Relaxed structures: Fd-3m Ca2Ta2O7(100) on I-4 Cu2ZnSnS4(001)

1 cell of Ca2Ta2O7(100) on 2 of Cu2ZnSnS4(001), with [011] along [110]; the film is strained by +3.6% and +3.6% in the plane and −2.5% along its normal. The learned potential PET-MAD placed the film on the substrate, for up to three pairs of terminations. DFT then relaxed up to 6 Å on each side of the interface, with the rest of the substrate held and the rest of the film rigid, and the same atoms of each slab alone.

The strained slab of Fd-3m Ca2Ta2O7(100) alone (14 Ca, 49 O and 14 Ta atoms), relaxed in r2SCAN+rVV10:
77
Lattice="5.3958 5.3958 0 -5.3958 5.3958 0 0 0 33.6" pbc="T T F"
O 1.879 6.166 6.825
Ca 0.354 7.787 8.16
Ta 2.631 5.395 8.258
O 1.78 3.883 8.742
O 4.542 5.143 8.739
O -1.44 3.292 9.215
O -1.079 6.917 9.353
O 1.866 6.591 9.477
O 1.262 9.261 9.859
Ca -0.138 5.059 10.268
Ta -2.542 2.678 10.47
Ca -2.717 7.898 10.502
Ta -0.04 10.527 10.511
O 4.11 6.621 11.111
O -4.036 6.016 11.529
O -0.906 9.312 11.61
O 1.279 3.934 11.731
O -1.989 3.988 11.788
O 1.337 7.372 11.865
O -1.466 6.668 12.37
Ca -0.047 2.634 13.006
Ta -2.819 5.292 13.035
Ca 2.587 5.342 12.965
Ta -0.084 7.909 12.951
O 1.252 9.384 13.665
O -1.456 4.642 14.264
O -3.507 6.695 14.251
O 0.589 6.686 14.256
O 3.965 6.689 14.256
O -1.451 8.736 14.253
O 1.254 3.993 14.847
Ta -0.027 5.272 15.495
Ca 5.34 5.372 15.537
Ca 2.64 8.069 15.515
Ta -2.727 7.97 15.557
O -1.445 6.69 16.204
O 1.242 1.943 16.786
O -0.808 3.993 16.797
O 3.288 3.989 16.794
O 1.246 6.037 16.799
O 1.266 9.386 16.794
O 3.949 6.688 17.387
Ta 2.669 5.4 18.032
Ta -0.031 2.703 18.095
Ca -2.749 5.3 18.072
Ca -0.051 7.997 18.055
O 1.252 3.988 18.739
O 0.589 1.29 19.331
O -1.451 3.34 19.328
O 3.94 4.642 19.339
O -1.431 6.69 19.331
O 1.889 6.695 19.326
O 1.254 9.389 19.922
Ca 2.603 2.654 20.634
Ta -5.372 5.372 20.596
Ca -0.04 5.35 20.583
Ta 2.675 7.99 20.595
O 3.934 6.687 21.213
O -4.04 6.031 21.72
O -1.979 3.989 21.803
O 1.285 4.056 21.868
O -0.9 9.465 21.973
O 1.374 7.341 22.084
O -1.278 6.769 22.471
Ta -2.526 5.308 23.111
Ca 2.699 5.472 23.101
Ta -0.021 8.249 23.069
Ca -0.105 2.938 23.342
O -4.121 4.12 23.728
O -3.515 6.797 24.102
O -1.074 1.092 24.25
O -1.411 4.711 24.362
O 1.823 4.103 24.882
O -0.817 8.219 24.854
Ta -2.73 7.968 25.327
Ca -5.017 5.595 25.416
O -3.49 7.179 26.751

The interface (14 Ca, 20 Cu, 49 O, 40 S, 10 Sn, 14 Ta and 10 Zn atoms), relaxed in r2SCAN+rVV10:
157
Lattice="5.3958 5.3958 0 -5.3958 5.3958 0 0 0 60.48" pbc="T T F"
Cu 2.668 2.717 7.529
Zn 0.033 10.752 7.701
S -1.291 3.991 8.089
S 1.276 6.786 8.084
S 1.306 1.464 8.484
S -1.312 9.31 8.48
Cu -0.228 2.874 9.701
Sn -2.445 5.202 9.676
Sn 2.458 5.595 9.666
Cu 0.237 7.917 9.698
S -1.304 1.371 11.072
S 1.247 4.002 11.07
S -1.238 6.794 11.076
S 1.303 9.428 11.068
Zn 2.698 2.699 12.35
Zn -2.701 2.701 12.379
Cu 0.001 5.392 12.393
Cu 5.391 5.397 12.362
S -1.393 4.125 13.669
S 4.003 4.125 13.669
S -4.003 6.666 13.669
S 1.393 6.666 13.669
Sn 0 2.698 15.061
Cu -2.698 5.396 15.061
Cu 2.698 5.396 15.061
Sn 0 8.094 15.061
S -3.968 4.091 16.454
S 1.427 4.091 16.454
S -1.427 6.701 16.454
S 3.968 6.701 16.454
Zn 0 0 17.753
Cu -2.698 2.698 17.753
Cu 2.698 2.698 17.753
Zn 0 5.396 17.753
S 1.305 1.427 19.053
S -1.305 3.968 19.053
S 1.305 6.823 19.053
S -1.305 9.364 19.053
Cu 0 2.698 20.446
Sn -2.698 5.396 20.446
Sn 2.698 5.396 20.446
Cu 0 8.094 20.446
S -1.27 1.393 21.838
S 1.27 4.003 21.838
S -1.27 6.789 21.838
S 1.27 9.399 21.838
Cu 0 0 23.138
Zn -2.698 2.698 23.138
Zn 2.698 2.698 23.138
Cu 0 5.396 23.138
S -1.393 4.125 24.438
S 4.003 4.125 24.438
S -4.003 6.666 24.438
S 1.393 6.666 24.438
Sn 0 2.698 25.83
Cu -2.698 5.396 25.83
Cu 2.698 5.396 25.83
Sn 0 8.094 25.83
S -3.968 4.091 27.223
S 1.427 4.091 27.223
S -1.427 6.701 27.223
S 3.968 6.701 27.223
Zn 0.048 5.468 28.521
Cu 2.623 8.026 28.528
Cu -2.663 8.124 28.529
Zn -0.019 10.745 28.534
S -1.442 4.105 29.672
S 1.363 1.37 29.785
S 1.312 6.786 29.911
S -1.234 9.289 29.898
Cu -0.119 2.684 30.739
Sn 2.791 5.32 31.318
Sn -2.67 5.412 31.33
Cu 0.065 8.043 31.381
S -1.475 1.797 32.319
S 0.965 3.939 32.283
S 1.342 9.425 32.797
S -1.372 6.894 32.851
O 3.597 4.489 33.17
Cu 0.022 5.474 33.767
Ta 2.459 3.468 34.234
Zn 2.624 7.996 34.164
Ca -0.297 0.38 34.369
O 1.189 4.491 35.182
O -3.476 7.142 35.201
O 0.84 7.489 35.355
O -1.567 1.948 35.514
O 3.851 3.919 35.553
O -4.298 4.733 36.112
Ta -0.072 8.514 36.558
Ca 2.379 5.964 36.733
Ca -0.221 3.338 36.792
Ta -3.069 6.08 36.751
O -1.435 7.13 37.181
O -2.205 4.602 37.803
O 1.148 1.475 37.948
O 4.539 4.663 37.978
O 1.124 7.958 38.027
O 1.108 4.659 38.074
O -1.561 1.984 38.58
Ta -0.242 0.521 39.23
Ta -2.865 3.297 39.193
Ca -0.228 6.051 39.221
Ca 2.395 3.34 39.35
O -4.263 4.688 39.9
O 0.484 1.995 40.488
O -1.557 4.051 40.486
O 3.83 5.351 40.491
O -1.562 7.371 40.491
O 1.786 7.396 40.5
O 1.137 4.686 41.082
Ta 2.416 5.967 41.73
Ca -0.182 8.695 41.75
Ta -0.282 3.271 41.792
Ca -2.88 5.996 41.773
O -1.562 1.989 42.439
O 1.133 2.652 43.03
O -4.261 4.674 43.029
O -0.913 4.698 43.022
O 3.182 4.694 43.034
O 1.137 6.748 43.033
O -1.564 7.387 43.622
Ca -0.255 0.596 44.29
Ca -2.952 3.293 44.307
Ta 2.545 3.271 44.267
Ta -0.154 5.971 44.33
O 1.132 4.688 44.975
O -1.562 1.975 45.566
O 1.786 2 45.575
O 3.839 4.051 45.561
O -1.566 5.351 45.566
O 0.484 7.391 45.563
O -4.259 4.686 46.157
Ta -2.88 5.916 46.831
Ca 2.494 5.98 46.818
Ta -0.262 8.661 46.831
Ca -0.201 3.338 46.87
O -1.565 7.402 47.448
O -2.221 4.585 47.955
O 1.133 7.919 48.039
O 1.2 4.655 48.103
O 1.214 1.444 48.209
O 4.485 4.566 48.32
O -1.483 1.822 48.706
Ta -0.003 0.566 49.304
Ta -2.943 3.07 49.346
Ca 2.616 3.241 49.337
Ca 0.082 6.046 49.578
O -4.132 4.665 49.963
O -1.455 4.059 50.337
O -1.764 7.014 50.485
O 1.855 7.351 50.598
O -0.032 1.361 51.09
O 1.247 4.117 51.118
Ta -0.284 3.275 51.562
Ca -2.657 5.562 51.651
O -1.073 4.034 52.986
